Relaxed structures from a DFT study of these cases:
- SiH2Cl2 adsorbed on Ge(100)-(2×1), with one H on each dimer atom
- the reaction Ge-H* + SiH2Cl2 → Ge-Cl* + SiH3Cl on Ge(100)-(2×1), with one H on each dimer atom
- the reaction Ge-H* + SiH2Cl2 → Ge-SiH2Cl* + HCl on Ge(100)-(2×1), with one H on each dimer atom

They can include metastable forms and reference structures, such as a clean host or a free molecule. Learned potentials proposed many of the starting structures, and made any amorphous part.

A slab (Cl2Ge56H26Si), relaxed in r2SCAN+rVV10 with the first 32 atoms held:
85
Lattice="11.3135 0 0 0 11.3135 0 0 0 27.5" pbc="T T F"
H 3.677 0.848 6.007
H 9.331 0.846 6
H 4.808 1.98 6.007
H 10.467 1.982 6
H 0.846 3.674 6
H 6.505 3.677 6.007
H 1.982 4.811 6
H 7.637 4.808 6.007
H 3.674 6.503 6
H 9.334 6.505 6.007
H 4.811 7.639 6
H 10.465 7.637 6.007
H 0.848 9.334 6.007
H 6.503 9.331 6
H 1.98 10.465 6.007
H 7.639 10.467 6
Ge 2.828 0 6.937
Ge 8.485 0 6.937
Ge 0 2.828 6.937
Ge 5.657 2.828 6.937
Ge 2.828 5.657 6.937
Ge 8.485 5.657 6.937
Ge 0 8.485 6.937
Ge 5.657 8.485 6.937
Ge 1.414 1.414 8.352
Ge 7.071 1.414 8.352
Ge 4.243 4.243 8.352
Ge 9.899 4.243 8.352
Ge 1.414 7.071 8.352
Ge 7.071 7.071 8.352
Ge 4.243 9.899 8.352
Ge 9.899 9.899 8.352
Ge 11.292 0.021 9.758
Ge 8.506 2.807 9.758
Ge 2.808 2.852 9.756
Ge 0.024 5.636 9.757
Ge 5.634 5.68 9.76
Ge 2.852 8.462 9.76
Ge 8.461 8.506 9.757
Ge 5.678 11.29 9.757
Ge 4.242 1.414 11.081
Ge 7.07 4.244 11.085
Ge 9.9 7.071 11.081
Ge 1.416 9.898 11.085
Ge 9.899 1.414 11.25
Ge 1.424 4.252 11.251
Ge 4.243 7.071 11.26
Ge 7.062 9.89 11.252
Ge 2.832 -0.001 12.444
Ge 5.653 2.829 12.444
Ge 8.484 5.661 12.444
Ge 0.002 8.481 12.444
Ge 0.008 2.836 12.695
Ge 2.834 5.662 12.729
Ge 5.652 8.48 12.73
Ge 8.477 11.305 12.696
Ge 1.497 1.345 13.985
Ge 6.988 1.483 13.985
Ge 4.332 4.158 14.017
Ge 9.831 4.326 13.984
Ge 7.156 6.982 14.017
Ge 1.331 7.161 14.018
Ge 9.969 9.816 13.985
Ge 4.153 9.984 14.018
Ge 7.986 3.328 15.23
Ge 0.5 10.814 15.231
Ge 5.128 0.535 15.262
Ge 3.357 2.293 15.262
Ge 6.23 5.084 15.255
Ge 10.78 6.186 15.262
Ge 9.021 7.956 15.262
Ge 2.256 9.058 15.257
H 5.514 0.173 16.707
H 2.971 2.655 16.706
H 8.362 2.953 16.675
H 5.923 5.391 16.727
H 11.143 5.799 16.706
H 8.659 8.342 16.707
H 2.565 8.75 16.728
H 0.124 11.19 16.676
Cl 3.042 5.872 17.408
Cl 5.443 8.272 17.406
Si 4.278 7.038 18.548
H 5.168 6.147 19.311
H 3.435 7.882 19.412

A slab (Cl2Ge56H26Si), relaxed in r2SCAN+rVV10 with the first 32 atoms held:
85
Lattice="11.3135 0 0 0 11.3135 0 0 0 27.5" pbc="T T F"
H 3.677 0.848 6.007
H 9.331 0.846 6
H 4.808 1.98 6.007
H 10.467 1.982 6
H 0.846 3.674 6
H 6.505 3.677 6.007
H 1.982 4.811 6
H 7.637 4.808 6.007
H 3.674 6.503 6
H 9.334 6.505 6.007
H 4.811 7.639 6
H 10.465 7.637 6.007
H 0.848 9.334 6.007
H 6.503 9.331 6
H 1.98 10.465 6.007
H 7.639 10.467 6
Ge 2.828 0 6.937
Ge 8.485 0 6.937
Ge 0 2.828 6.937
Ge 5.657 2.828 6.937
Ge 2.828 5.657 6.937
Ge 8.485 5.657 6.937
Ge 0 8.485 6.937
Ge 5.657 8.485 6.937
Ge 1.414 1.414 8.352
Ge 7.071 1.414 8.352
Ge 4.243 4.243 8.352
Ge 9.899 4.243 8.352
Ge 1.414 7.071 8.352
Ge 7.071 7.071 8.352
Ge 4.243 9.899 8.352
Ge 9.899 9.899 8.352
Ge 11.291 0.022 9.758
Ge 8.506 2.807 9.759
Ge 2.807 2.851 9.757
Ge 0.023 5.635 9.757
Ge 5.635 5.679 9.76
Ge 2.851 8.463 9.759
Ge 8.461 8.507 9.757
Ge 5.678 11.29 9.757
Ge 4.243 1.414 11.081
Ge 7.071 4.242 11.087
Ge 9.899 7.07 11.08
Ge 1.415 9.9 11.085
Ge 9.898 1.414 11.253
Ge 1.419 4.247 11.252
Ge 4.243 7.071 11.257
Ge 7.066 9.895 11.252
Ge 2.831 0 12.445
Ge 5.655 2.826 12.446
Ge 8.487 5.659 12.445
Ge 11.31 8.485 12.442
Ge 0.005 2.833 12.704
Ge 2.833 5.658 12.721
Ge 5.656 8.483 12.722
Ge 8.479 11.309 12.706
Ge 1.499 1.342 13.992
Ge 6.986 1.488 13.997
Ge 4.329 4.157 14.011
Ge 9.826 4.325 13.995
Ge 7.156 6.985 14.01
Ge 1.328 7.157 14.003
Ge 9.971 9.815 13.995
Ge 4.162 9.986 14.011
Ge 7.973 3.342 15.246
Ge 2.269 9.044 15.242
Ge 0.51 10.804 15.242
Ge 5.125 0.535 15.271
Ge 3.356 2.297 15.268
Ge 6.214 5.102 15.253
Ge 10.783 6.188 15.263
Ge 9.017 7.955 15.268
H 3.281 6.101 16.611
H 5.506 0.157 16.712
H 2.965 2.674 16.706
H 8.347 2.969 16.69
H 5.886 5.444 16.712
H 11.168 5.805 16.704
H 8.642 8.335 16.711
H 2.603 8.711 16.706
H 0.143 11.173 16.689
Si 3.46 6.445 18.036
Cl 4.977 7.806 18.221
H 2.244 7.01 18.643
Cl 3.947 4.739 19.049

A slab (Cl2Ge56H26Si), relaxed in r2SCAN+rVV10 with the first 32 atoms held:
85
Lattice="11.3135 0 0 0 11.3135 0 0 0 27.5" pbc="T T F"
H 3.677 0.848 6.007
H 9.331 0.846 6
H 4.808 1.98 6.007
H 10.467 1.982 6
H 0.846 3.674 6
H 6.505 3.677 6.007
H 1.982 4.811 6
H 7.637 4.808 6.007
H 3.674 6.503 6
H 9.334 6.505 6.007
H 4.811 7.639 6
H 10.465 7.637 6.007
H 0.848 9.334 6.007
H 6.503 9.331 6
H 1.98 10.465 6.007
H 7.639 10.467 6
Ge 2.828 0 6.937
Ge 8.485 0 6.937
Ge 0 2.828 6.937
Ge 5.657 2.828 6.937
Ge 2.828 5.657 6.937
Ge 8.485 5.657 6.937
Ge 0 8.485 6.937
Ge 5.657 8.485 6.937
Ge 1.414 1.414 8.352
Ge 7.071 1.414 8.352
Ge 4.243 4.243 8.352
Ge 9.899 4.243 8.352
Ge 1.414 7.071 8.352
Ge 7.071 7.071 8.352
Ge 4.243 9.899 8.352
Ge 9.899 9.899 8.352
Ge 11.292 0.021 9.758
Ge 8.506 2.808 9.758
Ge 2.808 2.852 9.756
Ge 0.023 5.636 9.757
Ge 5.634 5.68 9.76
Ge 2.852 8.462 9.76
Ge 8.461 8.506 9.757
Ge 5.678 11.29 9.757
Ge 4.243 1.414 11.081
Ge 7.07 4.244 11.085
Ge 9.899 7.071 11.081
Ge 1.416 9.898 11.084
Ge 9.899 1.414 11.25
Ge 1.423 4.251 11.251
Ge 4.242 7.071 11.26
Ge 7.062 9.89 11.252
Ge 2.832 -0.001 12.444
Ge 5.653 2.829 12.445
Ge 8.484 5.66 12.445
Ge 0.002 8.481 12.444
Ge 0.008 2.836 12.696
Ge 2.833 5.661 12.728
Ge 5.652 8.48 12.729
Ge 8.478 11.306 12.696
Ge 1.498 1.344 13.985
Ge 6.988 1.483 13.986
Ge 4.331 4.158 14.017
Ge 9.83 4.326 13.986
Ge 7.155 6.983 14.018
Ge 1.33 7.16 14.017
Ge 9.969 9.816 13.984
Ge 4.154 9.983 14.016
Ge 7.984 3.329 15.232
Ge 0.501 10.812 15.231
Ge 5.129 0.534 15.262
Ge 3.358 2.292 15.262
Ge 6.228 5.085 15.255
Ge 10.779 6.186 15.262
Ge 9.021 7.957 15.261
Ge 2.258 9.056 15.255
H 5.514 0.171 16.706
H 2.973 2.651 16.707
H 8.355 2.958 16.679
H 5.922 5.39 16.728
H 11.141 5.802 16.707
H 8.663 8.344 16.706
H 2.569 8.747 16.726
H 0.127 11.186 16.677
Cl 3.029 5.871 17.397
Cl 5.431 8.269 17.433
Si 4.242 7.041 18.557
H 5.117 6.151 19.339
H 3.383 7.889 19.401

A slab (Cl2Ge56H26Si), relaxed in r2SCAN+rVV10 with the first 32 atoms held:
85
Lattice="11.3135 0 0 0 11.3135 0 0 0 27.5" pbc="T T F"
H 3.677 0.848 6.007
H 9.331 0.846 6
H 4.808 1.98 6.007
H 10.467 1.982 6
H 0.846 3.674 6
H 6.505 3.677 6.007
H 1.982 4.811 6
H 7.637 4.808 6.007
H 3.674 6.503 6
H 9.334 6.505 6.007
H 4.811 7.639 6
H 10.465 7.637 6.007
H 0.848 9.334 6.007
H 6.503 9.331 6
H 1.98 10.465 6.007
H 7.639 10.467 6
Ge 2.828 0 6.937
Ge 8.485 0 6.937
Ge 0 2.828 6.937
Ge 5.657 2.828 6.937
Ge 2.828 5.657 6.937
Ge 8.485 5.657 6.937
Ge 0 8.485 6.937
Ge 5.657 8.485 6.937
Ge 1.414 1.414 8.352
Ge 7.071 1.414 8.352
Ge 4.243 4.243 8.352
Ge 9.899 4.243 8.352
Ge 1.414 7.071 8.352
Ge 7.071 7.071 8.352
Ge 4.243 9.899 8.352
Ge 9.899 9.899 8.352
Ge 11.291 0.024 9.757
Ge 8.508 2.807 9.759
Ge 2.805 2.851 9.757
Ge 0.022 5.634 9.759
Ge 5.636 5.679 9.758
Ge 2.851 8.463 9.758
Ge 8.463 8.506 9.758
Ge 5.679 11.291 9.758
Ge 4.24 1.414 11.081
Ge 7.072 4.243 11.085
Ge 9.899 7.07 11.085
Ge 1.415 9.902 11.081
Ge 9.9 1.416 11.255
Ge 1.413 4.242 11.255
Ge 4.244 7.07 11.253
Ge 7.071 9.898 11.253
Ge 2.829 0 12.444
Ge 5.652 2.829 12.441
Ge 8.487 5.655 12.45
Ge -0.001 8.49 12.44
Ge 0.002 2.827 12.719
Ge 2.83 5.655 12.711
Ge 5.658 8.484 12.714
Ge 8.487 11.312 12.711
Ge 1.499 1.329 14.005
Ge 6.983 1.492 13.991
Ge 4.323 4.157 14.004
Ge 9.819 4.324 14.012
Ge 7.154 6.988 14.005
Ge 1.337 7.159 13.991
Ge 9.985 9.82 14.003
Ge 4.161 9.982 14.002
Ge 5.127 0.53 15.26
Ge 3.361 2.293 15.264
Ge 7.942 3.354 15.251
Ge 6.184 5.126 15.263
Ge 10.788 6.202 15.25
Ge 9.016 7.959 15.262
Ge 2.298 9.015 15.26
Ge 0.535 10.781 15.264
H 5.512 0.154 16.7
H 2.987 2.667 16.707
H 8.294 2.946 16.694
H 11.213 2.955 16.658
H 5.811 5.497 16.708
H 11.194 5.852 16.694
H 8.645 8.332 16.707
H 2.675 8.63 16.7
H 0.16 11.155 16.706
Si 10.917 3.255 18.073
H 9.869 4.274 18.245
Cl 10.296 1.534 18.982
Cl 1.313 3.933 18.962

A slab (Cl2Ge56H26Si), relaxed in r2SCAN+rVV10 with the first 32 atoms held:
85
Lattice="11.3135 0 0 0 11.3135 0 0 0 27.5" pbc="T T F"
H 3.677 0.848 6.007
H 9.331 0.846 6
H 4.808 1.98 6.007
H 10.467 1.982 6
H 0.846 3.674 6
H 6.505 3.677 6.007
H 1.982 4.811 6
H 7.637 4.808 6.007
H 3.674 6.503 6
H 9.334 6.505 6.007
H 4.811 7.639 6
H 10.465 7.637 6.007
H 0.848 9.334 6.007
H 6.503 9.331 6
H 1.98 10.465 6.007
H 7.639 10.467 6
Ge 2.828 0 6.937
Ge 8.485 0 6.937
Ge 0 2.828 6.937
Ge 5.657 2.828 6.937
Ge 2.828 5.657 6.937
Ge 8.485 5.657 6.937
Ge 0 8.485 6.937
Ge 5.657 8.485 6.937
Ge 1.414 1.414 8.352
Ge 7.071 1.414 8.352
Ge 4.243 4.243 8.352
Ge 9.899 4.243 8.352
Ge 1.414 7.071 8.352
Ge 7.071 7.071 8.352
Ge 4.243 9.899 8.352
Ge 9.899 9.899 8.352
Ge 11.292 0.022 9.757
Ge 2.806 2.85 9.758
Ge 8.507 2.807 9.757
Ge 0.021 5.635 9.758
Ge 5.635 5.68 9.758
Ge 2.852 8.463 9.758
Ge 8.462 8.507 9.758
Ge 5.679 11.29 9.758
Ge 4.242 1.412 11.083
Ge 7.071 4.244 11.082
Ge 9.897 7.07 11.083
Ge 1.416 9.9 11.082
Ge 9.9 1.415 11.252
Ge 1.413 4.241 11.253
Ge 4.244 7.073 11.254
Ge 7.07 9.899 11.255
Ge 5.657 2.829 12.439
Ge 8.483 5.657 12.447
Ge 0.001 8.485 12.44
Ge 2.829 11.312 12.447
Ge 8.486 0.001 12.712
Ge -0.001 2.827 12.714
Ge 2.829 5.657 12.709
Ge 5.657 8.486 12.719
Ge 1.495 1.329 14.003
Ge 6.99 1.501 13.997
Ge 4.326 4.161 13.995
Ge 9.815 4.324 14.003
Ge 7.151 6.986 14.009
Ge 1.333 7.154 13.995
Ge 9.987 9.819 13.997
Ge 4.158 9.98 14.009
Ge 5.122 0.543 15.25
Ge 3.356 2.304 15.257
Ge 7.951 3.361 15.263
Ge 6.182 5.123 15.264
Ge 10.79 6.184 15.257
Ge 9.028 7.95 15.25
Ge 2.295 9.01 15.264
Ge 0.533 10.779 15.265
H 5.505 0.192 16.699
H 2.986 2.679 16.702
H 8.328 2.978 16.704
H 5.788 5.492 16.702
H 11.165 5.814 16.702
H 8.677 8.334 16.699
H 2.665 8.616 16.702
H 5.744 8.577 16.667
H 0.15 11.156 16.706
Si 6.125 8.955 18.043
H 7.167 9.994 18.086
Cl 6.819 7.294 19.009
Cl 4.467 9.653 19.012

A slab (Cl2Ge56H26Si), relaxed in r2SCAN+rVV10 with the first 32 atoms held:
85
Lattice="11.3135 0 0 0 11.3135 0 0 0 27.5" pbc="T T F"
H 3.677 0.848 6.007
H 9.331 0.846 6
H 4.808 1.98 6.007
H 10.467 1.982 6
H 0.846 3.674 6
H 6.505 3.677 6.007
H 1.982 4.811 6
H 7.637 4.808 6.007
H 3.674 6.503 6
H 9.334 6.505 6.007
H 4.811 7.639 6
H 10.465 7.637 6.007
H 0.848 9.334 6.007
H 6.503 9.331 6
H 1.98 10.465 6.007
H 7.639 10.467 6
Ge 2.828 0 6.937
Ge 8.485 0 6.937
Ge 0 2.828 6.937
Ge 5.657 2.828 6.937
Ge 2.828 5.657 6.937
Ge 8.485 5.657 6.937
Ge 0 8.485 6.937
Ge 5.657 8.485 6.937
Ge 1.414 1.414 8.352
Ge 7.071 1.414 8.352
Ge 4.243 4.243 8.352
Ge 9.899 4.243 8.352
Ge 1.414 7.071 8.352
Ge 7.071 7.071 8.352
Ge 4.243 9.899 8.352
Ge 9.899 9.899 8.352
Ge 11.292 0.022 9.759
Ge 8.507 2.807 9.759
Ge 2.807 2.851 9.756
Ge 0.023 5.635 9.757
Ge 5.635 5.679 9.76
Ge 2.851 8.463 9.76
Ge 8.461 8.507 9.757
Ge 5.678 11.29 9.757
Ge 4.242 1.413 11.081
Ge 7.071 4.243 11.087
Ge 9.899 7.071 11.08
Ge 1.415 9.9 11.086
Ge 9.899 1.414 11.253
Ge 1.419 4.247 11.251
Ge 4.243 7.072 11.258
Ge 7.065 9.894 11.252
Ge 2.832 0.001 12.448
Ge 5.655 2.825 12.444
Ge 8.487 5.661 12.446
Ge 11.31 8.484 12.442
Ge 0.006 2.834 12.703
Ge 2.833 5.658 12.72
Ge 5.655 8.482 12.724
Ge 8.478 11.308 12.704
Ge 1.5 1.344 13.995
Ge 6.986 1.486 13.995
Ge 4.33 4.157 14.008
Ge 9.827 4.326 13.993
Ge 7.156 6.985 14.012
Ge 1.328 7.156 14.004
Ge 9.97 9.814 13.994
Ge 4.162 9.986 14.015
Ge 7.975 3.338 15.241
Ge 6.216 5.097 15.249
Ge 2.265 9.046 15.241
Ge 0.507 10.806 15.24
Ge 5.126 0.535 15.273
Ge 3.359 2.3 15.27
Ge 10.782 6.188 15.264
Ge 9.017 7.955 15.27
H 5.51 0.159 16.714
H 2.974 2.683 16.709
H 8.347 2.967 16.686
H 5.89 5.424 16.71
H 11.169 5.806 16.705
H 3.332 6.163 16.731
H 8.644 8.337 16.712
H 2.588 8.717 16.708
H 0.14 11.172 16.688
Cl 5.194 8.003 17.962
Si 3.669 6.642 18.086
H 2.529 7.275 18.77
Cl 4.264 5.038 19.204

A slab (ClGe56H25Si), relaxed in r2SCAN+rVV10 with the first 32 atoms held:
83
Lattice="11.3135 0 0 0 11.3135 0 0 0 27.5" pbc="T T F"
H 3.677 0.848 6.007
H 9.331 0.846 6
H 4.808 1.98 6.007
H 10.467 1.982 6
H 0.846 3.674 6
H 6.505 3.677 6.007
H 1.982 4.811 6
H 7.637 4.808 6.007
H 3.674 6.503 6
H 9.334 6.505 6.007
H 4.811 7.639 6
H 10.465 7.637 6.007
H 0.848 9.334 6.007
H 6.503 9.331 6
H 1.98 10.465 6.007
H 7.639 10.467 6
Ge 2.828 0 6.937
Ge 8.485 0 6.937
Ge 0 2.828 6.937
Ge 5.657 2.828 6.937
Ge 2.828 5.657 6.937
Ge 8.485 5.657 6.937
Ge 0 8.485 6.937
Ge 5.657 8.485 6.937
Ge 1.414 1.414 8.352
Ge 7.071 1.414 8.352
Ge 4.243 4.243 8.352
Ge 9.899 4.243 8.352
Ge 1.414 7.071 8.352
Ge 7.071 7.071 8.352
Ge 4.243 9.899 8.352
Ge 9.899 9.899 8.352
Ge 11.292 0.021 9.758
Ge 8.508 2.805 9.757
Ge 2.806 2.851 9.759
Ge 0.021 5.636 9.758
Ge 5.634 5.679 9.758
Ge 2.851 8.463 9.757
Ge 8.463 8.508 9.759
Ge 5.679 11.292 9.757
Ge 4.243 1.414 11.083
Ge 7.07 4.24 11.081
Ge 9.9 7.073 11.085
Ge 1.417 9.9 11.082
Ge 9.899 1.413 11.254
Ge 1.413 4.245 11.254
Ge 4.241 7.071 11.253
Ge 7.07 9.901 11.255
Ge 2.83 0 12.445
Ge 5.657 2.827 12.444
Ge 8.486 5.653 12.441
Ge 0.005 8.486 12.445
Ge 8.483 0.001 12.716
Ge 0 2.828 12.712
Ge 2.827 5.659 12.716
Ge 5.651 8.489 12.713
Ge 1.495 1.33 13.998
Ge 6.986 1.497 14.006
Ge 4.324 4.158 14
Ge 9.814 4.324 14.001
Ge 7.147 6.985 13.992
Ge 1.333 7.159 14.009
Ge 9.986 9.817 13.999
Ge 4.155 9.982 14.01
Ge 5.122 0.534 15.265
Ge 3.355 2.297 15.259
Ge 7.952 3.361 15.263
Ge 6.185 5.125 15.26
Ge 10.78 6.187 15.258
Ge 9.009 7.953 15.257
Ge 2.29 9.023 15.276
Ge 0.527 10.791 15.268
H 5.495 0.163 16.711
H 2.977 2.677 16.701
H 8.331 2.987 16.706
H 5.804 5.503 16.701
H 11.147 5.81 16.704
H 2.674 8.644 16.716
H 0.152 11.194 16.701
Si 8.483 8.556 17.486
H 7.731 9.834 17.542
H 7.709 7.502 18.186
Cl 10.256 8.823 18.514

A slab (ClGe56H25Si), relaxed in r2SCAN+rVV10 with the first 32 atoms held:
83
Lattice="11.3135 0 0 0 11.3135 0 0 0 27.5" pbc="T T F"
H 3.677 0.848 6.007
H 9.331 0.846 6
H 4.808 1.98 6.007
H 10.467 1.982 6
H 0.846 3.674 6
H 6.505 3.677 6.007
H 1.982 4.811 6
H 7.637 4.808 6.007
H 3.674 6.503 6
H 9.334 6.505 6.007
H 4.811 7.639 6
H 10.465 7.637 6.007
H 0.848 9.334 6.007
H 6.503 9.331 6
H 1.98 10.465 6.007
H 7.639 10.467 6
Ge 2.828 0 6.937
Ge 8.485 0 6.937
Ge 0 2.828 6.937
Ge 5.657 2.828 6.937
Ge 2.828 5.657 6.937
Ge 8.485 5.657 6.937
Ge 0 8.485 6.937
Ge 5.657 8.485 6.937
Ge 1.414 1.414 8.352
Ge 7.071 1.414 8.352
Ge 4.243 4.243 8.352
Ge 9.899 4.243 8.352
Ge 1.414 7.071 8.352
Ge 7.071 7.071 8.352
Ge 4.243 9.899 8.352
Ge 9.899 9.899 8.352
Ge 11.289 0.023 9.758
Ge 8.506 2.807 9.758
Ge 2.807 2.85 9.758
Ge 0.022 5.634 9.757
Ge 5.635 5.678 9.759
Ge 2.853 8.463 9.755
Ge 8.462 8.508 9.759
Ge 5.679 11.292 9.758
Ge 4.244 1.416 11.085
Ge 7.069 4.24 11.086
Ge 9.899 7.07 11.082
Ge 1.418 9.901 11.076
Ge 9.893 1.413 11.255
Ge 1.413 4.242 11.253
Ge 4.244 7.073 11.254
Ge 7.072 9.902 11.255
Ge 2.826 0.001 12.44
Ge 8.485 5.657 12.445
Ge 0.007 8.483 12.434
Ge 5.661 2.823 12.452
Ge 8.48 0.002 12.722
Ge 11.309 2.828 12.71
Ge 2.83 5.657 12.71
Ge 5.655 8.491 12.714
Ge 1.49 1.331 13.995
Ge 6.982 1.491 14.023
Ge 4.325 4.162 13.999
Ge 9.811 4.32 14.002
Ge 7.151 6.99 14.001
Ge 1.335 7.156 13.996
Ge 9.991 9.814 13.985
Ge 4.156 9.987 14.001
Ge 5.103 0.539 15.269
Ge 3.346 2.305 15.252
Ge 7.951 3.359 15.271
Ge 6.186 5.127 15.264
Ge 10.785 6.184 15.252
Ge 9.023 7.958 15.259
Ge 2.297 9.018 15.257
Ge 0.532 10.781 15.258
H 5.434 0.167 16.72
H 2.963 2.685 16.692
H 8.335 2.993 16.714
H 5.806 5.506 16.706
H 11.158 5.817 16.7
H 2.676 8.637 16.699
H 0.161 11.156 16.701
Cl 8.3 10.785 17.368
Si 8.536 8.728 17.451
H 7.28 8.163 18.001
H 9.649 8.458 18.393
